Relaxed structures from a DFT study of As on Ga's site at the As core of the 30° Shockley partial in GaAs (F-43m)

They can include metastable forms and reference structures, such as a clean host or a free molecule. Learned potentials proposed many of the starting structures, and made any amorphous part.

The defect in the dipole's cell (As289Ga287, charge -1, net moment 1 μB), relaxed in r2SCAN:
576
Lattice="21.4436 -19.6645 0.9696 20.3312 19.6645 -0.8532 0 0 16.0337" pbc="T T T"
As 12.494 9.406 -0.354
Ga 28.727 10.229 -0.29
As 17.2 6.134 -0.183
As 24.156 6.123 -0.153
Ga 19.52 6.944 -0.15
Ga 26.46 6.94 -0.206
As 19.492 9.398 -0.161
As 26.43 9.391 -0.21
Ga 14.828 10.215 -0.23
Ga 21.81 10.212 -0.154
As 14.849 12.676 -0.201
Ga 17.266 3.682 -0.122
Ga 24.222 3.671 -0.1
As 21.811 12.668 -0.115
Ga 17.18 13.486 -0.127
Ga 24.125 13.486 -0.143
As 24.151 15.943 -0.06
As 17.235 15.942 -0.04
Ga 19.563 16.774 -0.009
Ga 12.991 -2.921 0.226
Ga 26.856 -2.861 0.237
As 29.293 -6.942 0.41
Ga 10.736 -6.306 0.425
As 10.759 -3.901 0.384
As 31.638 -3.586 0.398
Ga 31.62 -6.069 0.501
As 8.397 -7.004 0.595
Ga 6.13 -2.9 0.76
Ga 33.993 -2.805 0.865
As 6.231 -0.411 1.021
Ga 3.947 0.426 1.048
As 41.178 -0.427 1.12
Ga 38.902 0.416 1.171
As 4.211 2.872 1.247
As 34.156 -0.362 1.283
Ga 6.576 3.617 1.339
As 6.652 6.089 1.431
Ga 34.485 3.754 1.508
As 34.523 6.197 1.533
As 9.623 -0.652 1.562
Ga 8.99 6.907 1.578
Ga 11.325 10.246 1.625
As 11.437 2.793 1.694
As 32.186 2.998 1.676
As 13.691 6.125 1.725
Ga 29.908 7 1.67
As 29.894 9.437 1.689
Ga 13.751 3.667 1.799
Ga 27.678 3.68 1.85
As 27.623 6.136 1.79
Ga 16.018 6.944 1.807
As 15.999 9.4 1.787
As 22.966 9.392 1.844
Ga 18.324 10.211 1.841
Ga 25.276 10.209 1.804
As 25.27 12.658 1.841
As 18.444 2.859 1.903
As 25.382 2.855 1.91
Ga 20.752 3.673 1.915
As 20.687 6.125 1.86
Ga 22.998 6.94 1.852
As 18.332 12.666 1.878
Ga 20.652 13.483 1.898
As 23.216 -0.423 2.044
As 30.037 -0.409 1.954
Ga 11.793 0.368 1.994
Ga 18.601 0.409 2.038
Ga 25.515 0.401 2.008
As 20.687 15.936 1.983
Ga 23.001 16.764 1.966
As 16.318 -0.418 2.054
As 18.723 -16.786 2.221
Ga 21.039 -15.958 2.202
As 14.131 -3.712 2.243
As 21.041 -3.687 2.179
Ga 16.417 -2.872 2.176
Ga 23.353 -2.875 2.188
As 21.106 -13.503 2.267
Ga 16.497 -12.666 2.312
Ga 23.43 -12.693 2.292
As 16.5 -10.216 2.326
As 23.451 -10.236 2.305
Ga 18.81 -9.404 2.288
As 18.787 -6.952 2.261
As 25.77 -6.977 2.321
Ga 14.166 -6.162 2.311
Ga 21.099 -6.14 2.254
As 28.047 -3.684 2.286
Ga 9.582 -3.014 2.329
Ga 30.367 -2.822 2.323
Ga 11.885 -9.457 2.435
Ga 25.783 -9.44 2.369
As 11.881 -7.027 2.434
Ga 28.091 -6.142 2.386
Ga 32.163 0.658 2.378
As 30.448 -10.276 2.499
As 32.787 -6.94 2.541
Ga 7.245 -6.19 2.621
As 7.271 -3.749 2.699
Ga 35.128 -6.152 2.762
As 35.18 -3.693 2.848
Ga 37.535 -2.89 2.946
As 2.768 -0.44 2.99
Ga 0.504 0.421 3.045
As 7.6 0.205 3.131
As 37.773 -0.437 3.162
Ga 35.494 0.368 3.254
As 7.786 2.739 3.363
As 35.61 2.858 3.464
As 10.156 6.032 3.609
Ga 33.377 7.003 3.56
Ga 10.211 3.531 3.663
Ga 31.082 3.853 3.691
As 31.05 6.268 3.679
Ga 12.488 6.914 3.705
As 12.489 9.394 3.654
Ga 28.737 10.234 3.715
As 14.946 2.858 3.839
As 28.84 2.863 3.842
As 17.198 6.129 3.825
Ga 26.466 6.952 3.799
As 19.49 9.392 3.846
As 26.434 9.402 3.797
Ga 14.822 10.215 3.78
As 14.84 12.679 3.81
As 21.918 2.853 3.932
Ga 17.262 3.676 3.887
Ga 24.22 3.672 3.908
As 24.161 6.126 3.855
Ga 19.517 6.939 3.857
Ga 21.805 10.207 3.853
As 21.805 12.658 3.889
Ga 17.173 13.486 3.887
Ga 24.116 13.478 3.861
As 24.141 15.924 3.933
Ga 15.118 0.41 4.018
Ga 22.054 0.401 4.039
Ga 28.909 0.382 3.979
As 17.223 15.942 3.982
Ga 19.551 16.774 4.007
As 12.836 -0.438 4.067
As 19.758 -0.416 4.055
As 26.625 -0.424 4.055
As 22.183 -16.787 4.2
Ga 17.572 -15.962 4.241
Ga 24.526 -15.968 4.241
As 17.571 -3.685 4.193
As 24.529 -3.699 4.218
Ga 12.952 -2.891 4.226
Ga 19.873 -2.868 4.171
As 17.637 -13.503 4.302
As 24.591 -13.514 4.301
Ga 19.949 -12.684 4.276
As 19.964 -10.227 4.292
Ga 15.346 -9.403 4.34
Ga 22.282 -9.416 4.3
As 15.323 -6.955 4.318
As 22.265 -6.96 4.269
Ga 24.587 -6.154 4.302
Ga 17.626 -6.137 4.264
Ga 26.845 -2.869 4.253
Ga 26.943 -12.758 4.408
As 26.963 -10.277 4.387
As 13.044 -10.226 4.43
As 29.295 -6.947 4.415
Ga 10.699 -6.181 4.417
As 10.678 -3.739 4.378
As 31.652 -3.588 4.402
Ga 29.285 -9.425 4.476
Ga 31.623 -6.072 4.506
As 8.395 -6.989 4.602
Ga 6.097 -2.861 4.709
Ga 34.031 -2.845 4.859
Ga 32.247 0.653 4.862
Ga 3.956 0.362 4.991
As 6.216 -0.449 5.104
As 41.137 -0.426 5.155
Ga 38.853 0.413 5.217
As 34.366 -0.431 5.283
As 4.232 2.819 5.262
Ga 6.63 3.485 5.442
As 6.674 6.008 5.444
Ga 34.506 3.757 5.487
As 34.533 6.198 5.541
As 32.224 2.979 5.64
Ga 8.991 6.896 5.582
Ga 11.324 10.246 5.631
As 11.429 2.791 5.736
As 13.692 6.126 5.735
Ga 29.904 7.018 5.709
As 29.89 9.454 5.711
As 9.327 -0.509 5.811
Ga 13.737 3.664 5.809
Ga 27.67 3.688 5.828
As 27.619 6.145 5.798
Ga 16.018 6.943 5.813
As 16.001 9.4 5.794
Ga 18.327 10.21 5.848
Ga 25.273 10.209 5.813
As 25.263 12.657 5.846
As 30.236 -0.352 5.948
As 18.439 2.859 5.913
As 25.376 2.857 5.918
Ga 20.749 3.671 5.925
As 20.685 6.124 5.869
Ga 22.997 6.939 5.859
As 22.964 9.391 5.852
As 18.338 12.664 5.884
Ga 20.657 13.483 5.903
As 16.278 -0.412 6.045
Ga 11.584 0.329 6.032
Ga 18.574 0.408 6.035
Ga 25.481 0.402 6.044
As 20.701 15.937 5.987
Ga 23.016 16.77 5.967
As 23.193 -0.425 6.068
As 18.711 -16.787 6.232
Ga 21.03 -15.96 6.211
As 14.102 -3.689 6.246
As 21.037 -3.688 6.192
Ga 16.395 -2.864 6.182
Ga 23.348 -2.877 6.2
As 21.102 -13.503 6.274
Ga 16.503 -12.662 6.319
Ga 23.426 -12.687 6.297
As 16.502 -10.213 6.337
As 23.453 -10.229 6.309
Ga 18.811 -9.402 6.299
As 18.786 -6.951 6.273
As 25.778 -6.964 6.32
Ga 14.151 -6.139 6.319
Ga 21.097 -6.141 6.264
As 28.072 -3.665 6.289
Ga 30.396 -2.786 6.321
Ga 11.872 -9.413 6.437
Ga 25.785 -9.427 6.362
As 11.853 -6.97 6.419
Ga 28.103 -6.129 6.39
Ga 9.498 -2.864 6.373
As 30.448 -10.283 6.501
As 32.784 -6.94 6.55
Ga 7.228 -6.164 6.622
As 7.222 -3.729 6.684
Ga 35.124 -6.149 6.781
As 35.166 -3.689 6.884
Ga 37.517 -2.878 6.967
As 2.8 -0.432 6.989
Ga 0.537 0.417 7.044
As 37.693 -0.418 7.217
Ga 35.401 0.446 7.341
As 7.902 2.772 7.505
As 35.595 2.904 7.483
As 10.195 6.116 7.623
Ga 33.371 7.002 7.562
Ga 10.211 3.651 7.668
Ga 31.083 3.735 7.676
As 31.069 6.188 7.676
Ga 12.515 6.958 7.714
As 12.506 9.425 7.663
Ga 28.726 10.256 7.722
Ga 8.25 0.306 7.811
As 14.939 2.86 7.849
As 28.812 2.887 7.839
As 17.197 6.133 7.834
Ga 26.461 6.949 7.81
As 26.432 9.402 7.806
Ga 14.837 10.227 7.788
As 14.855 12.684 7.816
Ga 28.996 0.442 7.912
As 21.916 2.852 7.942
Ga 17.254 3.678 7.896
Ga 24.22 3.674 7.917
As 24.156 6.127 7.865
Ga 19.517 6.941 7.866
As 19.491 9.396 7.856
Ga 21.808 10.211 7.861
As 21.809 12.665 7.899
Ga 17.186 13.492 7.891
Ga 24.12 13.485 7.867
As 24.145 15.937 7.946
As 26.698 -0.412 8.03
Ga 15.095 0.409 8.025
As 17.243 15.945 7.98
Ga 19.572 16.777 8.012
As 12.811 -0.425 8.065
As 19.725 -0.416 8.064
Ga 22.025 0.399 8.053
As 22.187 -16.787 8.2
Ga 24.524 -15.966 8.222
As 17.555 -3.682 8.199
As 24.541 -3.692 8.222
Ga 12.93 -2.871 8.243
Ga 19.859 -2.868 8.179
Ga 17.575 -15.957 8.255
As 17.638 -13.499 8.311
As 24.592 -13.51 8.296
Ga 19.951 -12.683 8.285
As 19.97 -10.227 8.3
Ga 15.337 -9.401 8.346
Ga 22.287 -9.413 8.306
As 15.309 -6.951 8.322
As 22.272 -6.958 8.275
Ga 17.615 -6.134 8.271
Ga 24.594 -6.149 8.305
Ga 26.858 -2.861 8.252
Ga 26.939 -12.732 8.371
As 26.96 -10.258 8.374
As 13.029 -10.213 8.429
As 29.294 -6.945 8.422
Ga 10.688 -6.157 8.427
As 10.652 -3.719 8.367
As 31.639 -3.587 8.414
Ga 29.287 -9.422 8.477
Ga 31.621 -6.07 8.516
As 8.385 -6.971 8.601
Ga 6.113 -2.883 8.744
Ga 33.994 -2.806 8.884
As 6.218 -0.431 8.995
Ga 3.972 0.447 8.979
As 41.187 -0.426 9.157
Ga 38.909 0.414 9.201
As 34.158 -0.364 9.305
As 4.256 2.892 9.252
Ga 6.632 3.686 9.386
As 6.654 6.144 9.437
Ga 34.486 3.752 9.524
As 34.526 6.194 9.547
Ga 8.999 6.935 9.591
Ga 11.333 10.26 9.642
As 11.441 2.843 9.729
As 32.187 2.998 9.692
As 13.7 6.144 9.746
Ga 29.908 7.011 9.684
As 29.889 9.452 9.701
Ga 13.752 3.687 9.825
As 27.624 6.142 9.805
Ga 16.025 6.953 9.826
As 16.006 9.41 9.805
Ga 25.274 10.212 9.821
As 18.433 2.858 9.92
As 25.383 2.857 9.925
Ga 20.745 3.67 9.933
Ga 27.679 3.684 9.865
As 20.683 6.124 9.878
Ga 22.995 6.939 9.869
As 22.964 9.392 9.861
Ga 18.331 10.219 9.858
As 18.343 12.675 9.896
As 25.265 12.661 9.855
Ga 20.664 13.493 9.914
As 9.416 -0.449 9.98
As 30.039 -0.409 9.97
Ga 25.518 0.402 10.021
As 20.713 15.949 10.003
Ga 23.032 16.786 9.978
As 16.247 -0.411 10.063
As 23.219 -0.424 10.055
Ga 11.663 0.41 10.059
Ga 18.551 0.406 10.05
As 18.724 -16.787 10.236
Ga 21.039 -15.959 10.213
As 21.042 -3.688 10.192
Ga 16.384 -2.862 10.192
Ga 23.354 -2.876 10.203
As 21.108 -13.503 10.281
Ga 16.499 -12.666 10.327
Ga 23.431 -12.689 10.299
As 16.503 -10.216 10.338
As 23.453 -10.233 10.315
Ga 18.812 -9.405 10.303
As 18.789 -6.952 10.274
As 25.771 -6.97 10.327
Ga 14.144 -6.137 10.327
Ga 21.101 -6.141 10.268
As 14.087 -3.687 10.254
As 28.05 -3.684 10.3
Ga 30.368 -2.822 10.338
Ga 11.865 -9.399 10.443
Ga 25.782 -9.43 10.364
As 11.839 -6.949 10.432
Ga 28.093 -6.141 10.398
Ga 9.491 -2.87 10.361
Ga 32.164 0.658 10.395
As 30.455 -10.253 10.514
As 32.793 -6.929 10.558
Ga 7.237 -6.182 10.635
As 7.237 -3.744 10.703
Ga 35.134 -6.145 10.78
As 35.186 -3.688 10.867
Ga 37.542 -2.888 10.965
As 2.859 -0.412 10.998
Ga 0.567 0.418 11.065
Ga 7.416 0.399 11.071
As 37.778 -0.435 11.188
Ga 35.498 0.368 11.275
As 7.774 2.836 11.407
As 35.613 2.858 11.479
As 10.166 6.077 11.631
Ga 33.375 7.008 11.562
Ga 10.162 3.589 11.657
Ga 31.082 3.855 11.704
As 31.049 6.271 11.691
Ga 12.495 6.936 11.723
As 12.497 9.411 11.673
Ga 28.738 10.234 11.732
As 17.197 6.13 11.844
Ga 26.466 6.953 11.816
As 26.434 9.404 11.814
Ga 14.829 10.225 11.797
As 14.848 12.688 11.828
As 14.941 2.858 11.86
As 21.919 2.852 11.946
As 28.841 2.864 11.857
Ga 17.259 3.675 11.909
Ga 24.22 3.671 11.923
As 24.161 6.126 11.871
Ga 19.517 6.941 11.876
As 19.493 9.396 11.864
Ga 21.809 10.212 11.87
As 21.814 12.667 11.908
Ga 17.181 13.493 11.904
Ga 24.127 13.487 11.878
As 19.755 -0.418 12.049
Ga 22.053 0.399 12.044
Ga 28.91 0.382 11.993
As 17.236 15.949 12
As 24.161 15.943 11.959
Ga 19.568 16.78 12.023
As 12.768 -0.43 12.12
As 26.627 -0.425 12.069
Ga 15.073 0.407 12.059
As 22.191 -16.783 12.207
Ga 24.527 -15.957 12.225
As 17.567 -3.686 12.194
As 24.532 -3.701 12.232
Ga 19.87 -2.869 12.18
Ga 17.575 -15.962 12.256
As 17.64 -13.504 12.316
As 24.592 -13.5 12.309
Ga 19.953 -12.685 12.291
As 19.968 -10.229 12.307
Ga 15.346 -9.403 12.348
Ga 22.286 -9.416 12.314
As 15.32 -6.956 12.317
As 22.268 -6.961 12.284
Ga 24.59 -6.156 12.316
Ga 17.625 -6.138 12.273
Ga 12.93 -2.88 12.261
Ga 26.847 -2.87 12.268
Ga 26.926 -12.688 12.391
As 13.041 -10.218 12.419
As 26.955 -10.227 12.392
As 29.298 -6.934 12.433
Ga 10.674 -6.13 12.447
As 10.626 -3.664 12.403
As 31.654 -3.582 12.419
Ga 29.289 -9.407 12.491
Ga 31.627 -6.064 12.523
As 8.388 -6.986 12.617
Ga 6.145 -2.911 12.764
Ga 34.032 -2.842 12.876
Ga 32.244 0.656 12.879
As 6.295 -0.455 13.042
Ga 4.02 0.424 13.026
As 41.174 -0.421 13.17
Ga 38.878 0.415 13.234
As 34.362 -0.428 13.3
As 4.239 2.88 13.264
Ga 6.59 3.692 13.371
As 6.646 6.147 13.441
Ga 34.507 3.759 13.498
As 34.533 6.2 13.546
Ga 8.992 6.93 13.597
Ga 11.329 10.258 13.649
As 11.399 2.795 13.735
As 32.224 2.982 13.655
Ga 29.904 7.011 13.724
As 29.891 9.447 13.725
Ga 13.732 3.655 13.829
Ga 27.67 3.686 13.843
As 13.685 6.119 13.754
As 27.618 6.141 13.814
Ga 16.015 6.94 13.832
As 16 9.399 13.811
Ga 25.272 10.202 13.832
As 18.446 2.858 13.928
As 25.376 2.854 13.933
Ga 20.754 3.671 13.941
As 20.687 6.124 13.886
Ga 22.997 6.937 13.875
As 22.963 9.389 13.87
Ga 18.327 10.211 13.865
As 18.343 12.667 13.902
As 25.259 12.651 13.869
Ga 20.663 13.488 13.922
As 16.316 -0.42 14.037
As 30.235 -0.35 13.966
Ga 18.602 0.407 14.037
As 20.713 15.944 14.007
Ga 23.032 16.779 13.989
As 23.194 -0.429 14.077
Ga 25.481 0.4 14.057
As 18.717 -16.785 14.247
Ga 21.037 -15.959 14.221
As 14.12 -3.711 14.244
As 21.038 -3.691 14.202
Ga 16.41 -2.872 14.19
Ga 23.35 -2.88 14.213
Ga 11.662 0.376 14.165
As 21.106 -13.503 14.291
Ga 16.504 -12.663 14.331
Ga 23.429 -12.684 14.311
As 16.504 -10.215 14.346
As 23.453 -10.228 14.327
Ga 18.813 -9.405 14.312
As 18.787 -6.953 14.283
As 25.777 -6.958 14.342
Ga 14.161 -6.16 14.327
Ga 21.1 -6.143 14.278
As 28.072 -3.662 14.308
Ga 30.396 -2.783 14.338
Ga 11.878 -9.437 14.433
Ga 25.782 -9.419 14.386
As 11.864 -7 14.404
Ga 28.104 -6.125 14.409
As 30.452 -10.258 14.522
Ga 9.537 -3.038 14.523
As 32.787 -6.931 14.568
Ga 7.231 -6.208 14.653
As 7.231 -3.77 14.742
Ga 35.127 -6.145 14.798
As 35.168 -3.686 14.9
Ga 37.518 -2.875 14.98
As 2.866 -0.421 15.014
As 9.583 -0.651 15.086
Ga 0.577 0.416 15.062
Ga 7.401 0.421 15.073
As 37.693 -0.414 15.222
Ga 35.4 0.451 15.353
As 7.778 2.842 15.379
As 35.595 2.91 15.498
As 10.163 6.075 15.636
Ga 33.374 6.991 15.572
Ga 10.171 3.593 15.673
Ga 31.082 3.732 15.692
As 31.069 6.183 15.691
Ga 12.493 6.932 15.73
Ga 28.992 0.44 15.93
As 14.955 2.853 15.862
As 28.81 2.885 15.856
As 26.693 -0.413 16.048
Ga 15.223 0.411 16.044
As 21.92 2.85 15.957
As 12.98 -0.46 16.08
As 19.743 -0.418 16.072
Ga 22.037 0.397 16.066
As 22.185 -16.785 16.217
Ga 24.513 -15.96 16.236
As 17.568 -3.689 16.208
As 24.538 -3.694 16.242
Ga 19.87 -2.87 16.192
Ga 17.577 -15.955 16.271
As 17.637 -13.497 16.327
As 24.589 -13.506 16.318
Ga 19.951 -12.683 16.302
As 19.968 -10.226 16.317
Ga 22.287 -9.414 16.327
As 15.319 -6.964 16.332
As 22.27 -6.959 16.294
Ga 24.593 -6.151 16.329
Ga 17.623 -6.141 16.284
Ga 26.929 -12.715 16.413
As 13.034 -10.23 16.434
As 26.956 -10.247 16.409
Ga 15.341 -9.413 16.359
Ga 29.286 -9.419 16.502
